Relaxed structures: Fm-3m ZrB12(100) on F-43m AlP(110)

3 cells of ZrB12(100) on 4 of AlP(110), with [001] along [1-10]; the film is strained by +4.6% and −1.4% in the plane and −0.7% along its normal. The learned potential PET-MAD placed the film on the substrate, for up to three pairs of terminations. DFT then relaxed up to 6 Å on each side of the interface, with the rest of the substrate held and the rest of the film rigid, and the same atoms of each slab alone.

The interface (40 Al, 108 B, 40 P and 9 Zr atoms), relaxed in r2SCAN+rVV10:
197
Lattice="-7.7267 0 0 -3.8633 -10.9272 0 0 0 43.2" pbc="T T F"
P -7.732 -9.705 7.018
P -3.868 -9.705 7.018
P -7.732 -4.241 7.018
P -3.868 -4.241 7.018
Al -9.663 -8.601 7.625
Al -5.799 -8.601 7.625
Al -5.799 -3.137 7.625
Al -1.936 -3.137 7.625
Al -7.728 -10.924 9.04
Al -3.864 -10.924 9.04
Al -7.728 -5.461 9.04
Al -3.864 -5.461 9.04
P -9.66 -6.829 9.134
P -5.797 -6.829 9.134
P -5.797 -1.365 9.134
P -1.934 -1.365 9.134
P -7.727 -9.585 11.033
P -3.863 -9.585 11.033
P -7.727 -4.122 11.033
P -3.863 -4.122 11.033
Al -9.657 -8.21 11.072
Al -5.794 -8.21 11.072
Al -5.794 -2.747 11.072
Al -1.93 -2.747 11.072
P -9.658 -6.83 12.98
P -5.795 -6.83 12.98
Al -7.727 -5.464 12.98
Al -3.863 -5.464 12.98
P -5.795 -1.366 12.98
P -1.932 -1.366 12.98
Al -3.863 0 12.98
Al 0 0 12.98
P -7.727 -9.561 14.911
P -3.863 -9.561 14.911
Al -9.658 -8.195 14.911
Al -5.795 -8.195 14.911
P -7.727 -4.098 14.911
P -3.863 -4.098 14.911
Al -5.795 -2.732 14.911
Al -1.932 -2.732 14.911
P -9.658 -6.83 16.843
P -5.795 -6.83 16.843
Al -7.727 -5.464 16.843
Al -3.863 -5.464 16.843
P -5.795 -1.366 16.843
P -1.932 -1.366 16.843
Al -3.863 0 16.843
Al 0 0 16.843
P -7.727 -9.561 18.774
P -3.863 -9.561 18.774
Al -9.658 -8.195 18.774
Al -5.795 -8.195 18.774
P -7.727 -4.098 18.774
P -3.863 -4.098 18.774
Al -5.795 -2.732 18.774
Al -1.932 -2.732 18.774
P -9.659 -6.772 20.617
Al -7.711 -5.455 20.716
Al -3.88 -5.455 20.716
P -1.932 -1.369 20.672
Al -3.856 -0.01 20.701
Al -0.008 -0.01 20.701
P -5.796 -6.86 20.803
P -5.795 -1.386 20.775
Al -9.659 -8.221 22.434
P -7.755 -9.559 22.611
P -3.838 -9.556 22.609
P -7.761 -4.078 22.648
P -3.828 -4.078 22.648
Al -1.931 -2.658 22.639
Al -5.795 -2.809 22.715
Al -5.797 -8.215 22.809
P -9.655 -6.977 24.347
P -1.93 -1.09 24.367
Al -11.371 -10.889 24.558
Al -7.942 -10.894 24.56
Al -7.936 -5.421 24.57
Al -3.648 -5.422 24.569
P -5.793 -6.704 24.846
P -5.796 -1.73 24.838
B -11.031 -10.155 26.515
B -8.279 -10.157 26.517
B -8.226 -3.297 26.632
B -3.351 -3.293 26.64
B -7.066 -2.022 26.573
B -4.515 -2.016 26.584
B -6.995 -6.411 26.654
B -4.588 -6.408 26.656
B -8.2 -5.115 26.658
B -3.386 -5.114 26.659
B -7.179 -9.107 26.95
Zr -9.654 -7.883 26.871
Zr -1.929 -0.456 26.865
B -4.404 -9.102 26.951
Zr -5.786 -4.18 27.102
B -7.177 -0.603 27.649
B -9.655 -10.265 27.671
B -1.923 -2.938 27.747
B -4.409 -0.601 27.656
B -7.154 -7.69 27.821
B -4.426 -7.688 27.822
B -1.93 -5.446 27.78
B -5.795 -1.821 27.811
B -5.792 -8.978 27.866
B -5.791 -6.536 27.945
B -8.355 -4.194 28.042
B -3.226 -4.197 28.045
B -9.654 -9.106 29.033
B -8.363 -7.81 29.047
B -3.215 -7.813 29.047
B -9.652 -6.587 29.049
B -1.927 -1.758 29.011
B -3.253 -0.548 28.992
B -0.602 -0.54 28.991
B -5.789 -10.192 29.107
B -5.792 -5.398 29.194
B -7.105 -4.163 29.184
B -4.474 -4.161 29.189
B -5.791 -2.914 29.152
B -7.127 -10.26 30.305
B -4.45 -10.252 30.306
B -8.363 -9.063 30.306
B -3.222 -9.062 30.309
B -8.364 -6.58 30.325
B -3.215 -6.586 30.325
B -3.221 -1.743 30.305
B -0.634 -1.736 30.302
Zr -5.788 -0.537 30.284
Zr -5.817 -7.754 30.412
B -7.108 -5.436 30.389
B -4.477 -5.438 30.387
Zr -1.902 -4.212 30.369
B -7.1 -2.893 30.375
B -4.482 -2.885 30.376
B -5.79 -10.232 31.584
B -9.652 -9.036 31.589
B -8.341 -7.813 31.603
B -3.238 -7.813 31.608
B -9.654 -6.589 31.584
B -5.789 -5.393 31.589
B -7.101 -4.171 31.608
B -4.478 -4.171 31.603
B -5.79 -2.947 31.584
B -1.926 -1.751 31.589
B -3.238 -0.528 31.608
B -0.615 -0.528 31.603
B -9.652 -10.246 32.805
B -5.789 -9.025 32.804
B -7.108 -7.815 32.781
B -4.468 -7.814 32.785
B -5.789 -6.604 32.805
B -1.926 -5.383 32.804
B -8.331 -4.172 32.785
B -3.245 -4.172 32.781
B -1.926 -2.962 32.805
B -5.789 -1.74 32.804
B -7.108 -0.53 32.781
B -4.468 -0.529 32.785
Zr -9.649 -7.813 33.805
Zr -5.786 -4.171 33.805
Zr -1.923 -0.528 33.805
B -10.979 -10.25 34.066
B -8.329 -10.248 34.067
B -7.117 -9.021 34.066
B -4.464 -9.021 34.066
B -7.116 -6.608 34.066
B -4.466 -6.605 34.067
B -8.327 -5.379 34.066
B -3.253 -5.378 34.066
B -8.329 -2.963 34.067
B -3.252 -2.965 34.066
B -7.117 -1.736 34.066
B -4.464 -1.736 34.066
B -9.655 -10.036 35.243
B -5.79 -9.237 35.239
B -5.792 -6.394 35.243
B -9.653 -5.595 35.239
B -1.929 -2.751 35.243
B -5.79 -1.952 35.239
B -6.78 -7.815 35.486
B -4.799 -7.814 35.484
B -8.662 -4.171 35.484
B -2.916 -4.173 35.486
B -6.78 -0.53 35.486
B -4.799 -0.529 35.484
B -5.784 -10.633 36.214
B -9.657 -8.635 36.217
B -9.648 -6.991 36.214
B -5.793 -4.993 36.217
B -5.784 -3.349 36.214
B -1.93 -1.35 36.217
B -8.214 -7.821 36.274
B -3.364 -7.813 36.272
B -7.227 -4.17 36.272
B -4.351 -4.178 36.274
B -3.364 -0.528 36.272
B -0.488 -0.536 36.274

The strained slab of Fm-3m ZrB12(100) alone (108 B and 9 Zr atoms), relaxed in r2SCAN+rVV10:
117
Lattice="-7.7267 0 0 -3.8633 -10.9272 0 0 0 23.04" pbc="T T F"
B -8.322 -10.569 6.666
B -4.468 -8.723 6.67
B -4.462 -6.931 6.666
B -8.329 -5.084 6.67
B -8.323 -3.288 6.665
B -4.466 -1.438 6.669
B -11.12 -9.992 6.938
B -7.253 -9.3 6.932
B -7.252 -6.352 6.939
B -3.394 -5.661 6.933
B -3.391 -2.708 6.938
B -7.255 -2.017 6.931
Zr -9.78 -7.817 7.066
Zr -5.928 -4.176 7.066
Zr -2.064 -0.532 7.065
B -7.308 -7.826 7.767
B -3.451 -4.184 7.759
B -7.314 -0.54 7.759
B -9.69 -10.235 7.869
B -5.837 -9.053 7.872
B -5.828 -6.594 7.875
B -1.973 -5.412 7.868
B -1.964 -2.952 7.87
B -5.836 -1.768 7.868
B -4.555 -7.825 8.131
B -8.421 -4.182 8.13
B -4.558 -0.54 8.129
B -8.398 -7.822 9.104
B -4.54 -4.18 9.097
B -0.677 -0.537 9.097
B -5.818 -10.208 9.172
B -9.68 -9.081 9.172
B -9.679 -6.567 9.171
B -5.82 -5.439 9.173
B -7.129 -4.183 9.25
B -5.817 -2.923 9.17
B -1.955 -1.797 9.171
B -3.265 -0.543 9.25
B -3.264 -7.827 9.252
B -4.461 -10.273 10.406
B -7.07 -10.178 10.444
B -10.931 -9.122 10.447
B -8.332 -9.021 10.407
B -8.327 -6.625 10.409
B -3.204 -6.532 10.443
B -7.07 -5.475 10.448
B -4.466 -5.374 10.405
B -4.461 -2.989 10.406
B -7.067 -2.889 10.443
B -3.204 -1.837 10.447
B -8.329 -1.73 10.405
Zr -5.803 -7.821 10.53
Zr -1.903 -4.184 10.539
Zr -5.766 -0.533 10.539
B -5.778 -10.243 11.682
B -9.64 -9.047 11.687
B -8.328 -7.825 11.701
B -3.225 -7.825 11.705
B -9.641 -6.601 11.682
B -5.776 -5.405 11.687
B -7.088 -4.182 11.705
B -4.465 -4.182 11.701
B -5.777 -2.958 11.682
B -1.913 -1.763 11.687
B -3.225 -0.54 11.705
B -0.602 -0.54 11.701
B -9.639 -10.258 12.902
B -5.776 -9.037 12.902
B -7.095 -7.826 12.879
B -4.455 -7.826 12.882
B -5.776 -6.616 12.902
B -1.913 -5.394 12.902
B -8.318 -4.183 12.882
B -3.232 -4.184 12.879
B -1.913 -2.973 12.902
B -5.776 -1.752 12.902
B -7.095 -0.541 12.879
B -4.455 -0.541 12.882
Zr -9.637 -7.825 13.903
Zr -5.773 -4.182 13.903
Zr -1.91 -0.54 13.903
B -10.966 -10.262 14.164
B -8.316 -10.259 14.165
B -7.104 -9.032 14.164
B -4.451 -9.033 14.164
B -7.103 -6.619 14.164
B -4.453 -6.617 14.165
B -8.314 -5.39 14.164
B -3.241 -5.39 14.164
B -8.316 -2.975 14.165
B -3.239 -2.977 14.164
B -7.104 -1.747 14.164
B -4.451 -1.748 14.164
B -9.643 -10.048 15.341
B -5.777 -9.248 15.337
B -5.779 -6.405 15.341
B -9.64 -5.606 15.337
B -1.916 -2.763 15.341
B -5.777 -1.964 15.337
B -6.767 -7.827 15.584
B -4.786 -7.825 15.581
B -8.649 -4.183 15.581
B -2.904 -4.184 15.584
B -6.767 -0.542 15.584
B -4.786 -0.541 15.581
B -5.772 -10.645 16.311
B -9.644 -8.647 16.314
B -9.635 -7.003 16.311
B -5.781 -5.004 16.314
B -5.772 -3.36 16.311
B -1.917 -1.362 16.314
B -8.201 -7.832 16.372
B -3.351 -7.824 16.37
B -7.214 -4.182 16.37
B -4.338 -4.19 16.372
B -3.351 -0.54 16.37
B -0.475 -0.548 16.372

The interface (40 Al, 108 B, 40 P and 9 Zr atoms), relaxed in r2SCAN+rVV10:
197
Lattice="-7.7267 0 0 -3.8633 -10.9272 0 0 0 43.2" pbc="T T F"
P -7.732 -9.705 7.158
P -3.868 -9.705 7.158
P -7.732 -4.241 7.158
P -3.868 -4.241 7.158
Al -9.663 -8.601 7.766
Al -5.799 -8.601 7.766
Al -5.799 -3.137 7.766
Al -1.936 -3.137 7.766
Al -7.728 -10.924 9.181
Al -3.864 -10.924 9.181
Al -7.728 -5.461 9.181
Al -3.864 -5.461 9.181
P -9.66 -6.829 9.275
P -5.797 -6.829 9.275
P -5.797 -1.365 9.275
P -1.934 -1.365 9.275
P -7.727 -9.585 11.174
P -3.863 -9.585 11.174
Al -9.657 -8.21 11.213
Al -5.794 -8.21 11.213
P -7.727 -4.122 11.174
P -3.863 -4.122 11.174
Al -5.794 -2.747 11.213
Al -1.93 -2.747 11.213
P -9.658 -6.83 13.12
P -5.795 -6.83 13.12
Al -7.727 -5.464 13.12
Al -3.863 -5.464 13.12
P -5.795 -1.366 13.12
P -1.932 -1.366 13.12
Al -3.863 0 13.12
Al 0 0 13.12
P -7.727 -9.561 15.052
P -3.863 -9.561 15.052
Al -9.658 -8.195 15.052
Al -5.795 -8.195 15.052
P -7.727 -4.098 15.052
P -3.863 -4.098 15.052
Al -5.795 -2.732 15.052
Al -1.932 -2.732 15.052
P -9.658 -6.83 16.984
P -5.795 -6.83 16.984
Al -7.727 -5.464 16.984
Al -3.863 -5.464 16.984
P -5.795 -1.366 16.984
P -1.932 -1.366 16.984
Al -3.863 0 16.984
Al 0 0 16.984
P -7.727 -9.561 18.915
P -3.863 -9.561 18.915
Al -9.658 -8.195 18.915
Al -5.795 -8.195 18.915
P -7.727 -4.098 18.915
P -3.863 -4.098 18.915
Al -5.795 -2.732 18.915
Al -1.932 -2.732 18.915
P -5.81 -6.754 20.749
P -9.623 -6.769 20.847
Al -3.864 -0.07 20.838
Al -7.707 -0.039 20.822
Al -7.714 -5.383 20.912
Al -3.866 -5.439 20.862
P -5.8 -1.418 20.869
P -1.922 -1.436 20.917
Al -5.823 -8.252 22.514
P -3.772 -9.381 22.564
Al -9.465 -8.17 22.738
P -7.653 -9.659 22.771
Al -2.021 -2.898 22.832
P -4.007 -4.145 22.85
Al -5.871 -2.636 22.916
P -7.732 -4.11 22.974
Al -3.923 -10.746 24.387
P -5.844 -7.101 24.482
P -1.722 -1.429 24.64
P -9.593 -6.75 24.675
Al -3.938 -5.68 24.662
P -5.746 -1.032 24.689
Al -7.376 -5.446 24.982
Al -7.771 -10.363 25.083
B -6.831 -7.805 26.089
B -9.893 -7.933 26.209
B -6.918 -0.59 26.248
B -2.221 -0.385 26.205
B -8.392 -8.72 26.427
B -8.397 -6.944 26.385
B -6.08 -4.151 26.445
B -0.786 -1.451 26.422
B -4.544 -10.569 26.493
B -3.226 -4.141 26.488
B -4.673 -3.264 26.53
B -4.638 -4.982 26.561
B -5.61 -7.857 27.308
B -3.555 -7.85 27.27
B -7.524 -4.175 27.291
B -1.774 -4.18 27.31
B -3.578 -0.498 27.334
B -5.661 -0.478 27.41
B -8.49 -5.621 27.545
B -8.501 -2.748 27.549
B -8.444 -10.005 27.616
B -4.567 -9.257 27.604
B -4.597 -6.441 27.578
B -4.608 -1.908 27.571
B -7.105 -10.263 28.724
B -9.767 -10.186 28.746
B -5.921 -9.037 28.712
B -3.246 -8.976 28.731
B -5.94 -6.635 28.695
B -3.26 -6.647 28.701
B -7.157 -5.414 28.677
B -2.067 -5.431 28.715
B -2.081 -2.951 28.72
B -7.175 -2.931 28.707
B -5.938 -1.762 28.716
B -3.278 -1.733 28.72
Zr -8.572 -7.829 28.923
Zr -4.634 -4.181 28.912
Zr -0.827 -0.552 28.915
B -4.604 -9.028 29.948
B -7.12 -4.182 29.93
B -8.453 -10.258 29.97
B -5.95 -7.827 29.967
B -3.291 -7.809 29.996
B -4.611 -6.615 29.955
B -8.482 -5.357 29.983
B -2.112 -4.185 29.952
B -8.485 -3.002 29.982
B -4.616 -1.724 29.976
B -5.956 -0.521 29.953
B -3.272 -0.534 29.982
B -9.771 -7.817 31.14
B -7.166 -7.82 31.144
B -5.908 -4.174 31.14
B -3.303 -4.177 31.144
B -7.166 -0.535 31.144
B -2.044 -0.532 31.14
B -4.607 -10.228 31.167
B -8.468 -9.048 31.163
B -8.47 -6.586 31.167
B -4.605 -5.406 31.163
B -4.607 -2.944 31.167
B -0.742 -1.763 31.163
B -11.044 -10.163 32.376
B -5.906 -10.237 32.412
B -7.183 -9.115 32.375
B -9.768 -9.04 32.41
B -9.769 -6.594 32.412
B -7.181 -6.521 32.376
B -3.32 -5.473 32.375
B -5.905 -5.398 32.41
B -5.906 -2.952 32.412
B -3.318 -2.878 32.376
B -7.183 -1.831 32.375
B -2.042 -1.756 32.41
Zr -4.404 -7.814 32.514
Zr -8.268 -4.172 32.514
Zr -4.404 -0.529 32.514
B -7.125 -7.818 33.54
B -3.261 -4.176 33.54
B -7.125 -0.534 33.54
B -4.564 -10.206 33.64
B -8.428 -9.075 33.642
B -8.428 -6.563 33.64
B -4.565 -5.432 33.642
B -4.564 -2.921 33.64
B -0.701 -1.79 33.642
B -9.723 -7.817 33.704
B -5.86 -4.175 33.704
B -1.996 -0.533 33.704
B -5.851 -7.82 34.669
B -1.988 -4.177 34.669
B -5.851 -0.535 34.669
B -8.439 -10.224 34.942
B -4.574 -9.059 34.941
B -4.576 -6.582 34.942
B -8.438 -5.417 34.941
B -8.439 -2.939 34.942
B -4.574 -1.774 34.941
B -3.114 -7.818 35.031
B -6.977 -4.176 35.031
B -3.114 -0.533 35.031
Zr -8.381 -7.821 35.741
Zr -4.518 -4.179 35.741
Zr -0.655 -0.536 35.741
B -6.978 -9.962 35.88
B -10.844 -9.315 35.882
B -3.115 -6.32 35.88
B -6.98 -5.672 35.882
B -6.978 -2.677 35.88
B -3.117 -2.03 35.882
B -9.812 -10.581 36.151
B -5.944 -8.698 36.15
B -5.948 -6.938 36.151
B -2.081 -5.056 36.15
B -2.085 -3.296 36.151
B -5.944 -1.414 36.15

The strained slab of Fm-3m ZrB12(100) alone (108 B and 9 Zr atoms), relaxed in r2SCAN+rVV10:
117
Lattice="-7.7267 0 0 -3.8633 -10.9272 0 0 0 23.04" pbc="T T F"
B -4.533 -10.738 6.716
B -8.399 -8.747 6.716
B -9.815 -7.918 6.74
B -6.984 -7.924 6.732
B -8.397 -7.095 6.716
B -4.535 -5.105 6.716
B -5.951 -4.276 6.74
B -3.121 -4.282 6.732
B -4.533 -3.453 6.716
B -0.672 -1.463 6.716
B -6.984 -0.639 6.732
B -2.088 -0.634 6.74
B -5.528 -7.922 7.488
B -3.542 -7.92 7.497
B -7.405 -4.278 7.497
B -1.664 -4.28 7.488
B -5.528 -0.638 7.488
B -3.542 -0.636 7.497
B -8.404 -10.143 7.708
B -4.536 -9.341 7.707
B -4.54 -6.501 7.708
B -8.399 -5.699 7.707
B -8.404 -2.859 7.708
B -4.536 -2.057 7.707
B -9.721 -10.353 8.896
B -7.091 -10.33 8.895
B -10.955 -9.15 8.897
B -5.856 -9.137 8.894
B -5.858 -6.71 8.896
B -3.228 -6.688 8.895
B -7.092 -5.508 8.897
B -1.993 -5.494 8.894
B -1.994 -3.068 8.896
B -7.091 -3.045 8.895
B -5.856 -1.852 8.894
B -3.228 -1.865 8.897
Zr -8.436 -7.92 9.201
Zr -4.573 -4.278 9.201
Zr -0.709 -0.636 9.201
B -3.195 -7.92 10.146
B -7.058 -4.277 10.146
B -3.195 -0.635 10.146
B -8.404 -10.376 10.18
B -4.545 -9.107 10.184
B -5.89 -7.921 10.158
B -4.54 -6.733 10.18
B -8.409 -5.465 10.184
B -2.027 -4.279 10.158
B -8.404 -3.091 10.18
B -4.545 -1.822 10.184
B -5.89 -0.636 10.158
B -9.705 -7.919 11.345
B -7.1 -7.922 11.349
B -5.841 -4.277 11.345
B -3.236 -4.28 11.349
B -7.1 -0.637 11.349
B -1.978 -0.635 11.345
B -4.54 -10.331 11.372
B -8.402 -9.151 11.368
B -8.404 -6.689 11.372
B -4.539 -5.508 11.368
B -4.54 -3.046 11.372
B -0.675 -1.866 11.368
B -10.978 -10.266 12.581
B -5.84 -10.339 12.616
B -7.117 -9.218 12.579
B -9.702 -9.143 12.615
B -9.703 -6.697 12.616
B -7.115 -6.623 12.581
B -3.253 -5.575 12.579
B -5.839 -5.5 12.615
B -5.84 -3.054 12.616
B -3.252 -2.981 12.581
B -7.117 -1.933 12.579
B -1.975 -1.858 12.615
Zr -4.338 -7.917 12.719
Zr -8.201 -4.274 12.719
Zr -4.338 -0.632 12.719
B -7.059 -7.921 13.745
B -3.195 -4.279 13.745
B -7.059 -0.636 13.745
B -4.498 -10.308 13.845
B -8.362 -9.177 13.847
B -8.361 -6.666 13.845
B -4.498 -5.535 13.847
B -4.498 -3.023 13.845
B -8.362 -1.892 13.847
B -9.657 -7.92 13.909
B -5.794 -4.278 13.909
B -1.93 -0.635 13.909
B -5.785 -7.922 14.874
B -1.921 -4.28 14.874
B -5.785 -0.638 14.874
B -8.373 -10.327 15.146
B -4.508 -9.162 15.146
B -4.509 -6.684 15.146
B -8.371 -5.519 15.146
B -8.373 -3.042 15.146
B -4.508 -1.877 15.146
B -3.047 -7.92 15.235
B -6.911 -4.278 15.235
B -3.047 -0.636 15.235
Zr -8.315 -7.924 15.945
Zr -4.452 -4.281 15.945
Zr -0.589 -0.639 15.945
B -6.912 -10.065 16.085
B -10.777 -9.417 16.086
B -3.049 -6.422 16.085
B -6.914 -5.775 16.086
B -6.912 -2.78 16.085
B -3.051 -2.132 16.086
B -9.745 -10.683 16.356
B -5.878 -8.801 16.355
B -5.882 -7.041 16.356
B -2.015 -5.159 16.355
B -2.019 -3.398 16.356
B -5.878 -1.516 16.355
